Relaxed point defects in Ti3Nb13 (Pm-3m)

Each is one defect in a periodic cell, named by the atoms that it adds and removes. Nearby atoms may have rearranged, and its site needn't be the most stable one. Unless it was free, the lattice is the bulk crystal's, which may come from another functional.

One interstitial H atom (HNb26Ti6, net moment 8.6 μB), relaxed in r2SCAN with the lattice free:
33
Lattice="-6.5898 -0.004 -6.6034 6.5898 0.004 -6.6035 6.586 -6.605 0" pbc="T T T"
Nb 4.977 -4.958 -11.58
Nb 1.661 -1.655 -11.586
Ti 3.321 -6.601 -9.928
Nb 3.33 -3.298 -9.928
Nb 0.009 -0.034 -9.928
Nb 1.668 -4.957 -8.28
Nb 4.977 -4.958 -8.277
Nb -1.614 -1.651 -8.278
Nb 1.661 -1.655 -8.27
Nb 4.976 -1.636 -8.266
Nb 8.236 -5.016 -8.201
Nb -3.273 -0.011 -6.652
Nb 0.024 -3.312 -6.638
Ti 3.315 -3.309 -6.633
Nb 6.614 -3.308 -6.615
Nb 0.021 -0.009 -6.612
Nb 3.317 -0.007 -6.601
Nb 1.647 -5.02 -5.052
Nb 4.971 -4.966 -4.983
Nb 8.258 -4.953 -4.973
Nb -1.613 -1.64 -4.987
Nb 1.657 -1.619 -4.999
Nb 4.975 -1.647 -4.975
Nb 6.615 -6.592 -3.325
H 1.628 -4.164 -3.325
Ti -0.023 -3.262 -3.325
Nb 3.345 -3.284 -3.325
Ti 6.602 -3.308 -3.325
Ti -3.264 -0.029 -3.325
Nb 4.971 -4.966 -1.666
Nb 1.657 -1.619 -1.65
Ti 3.315 -3.309 -0.016
Nb 0.021 -0.009 -0.037
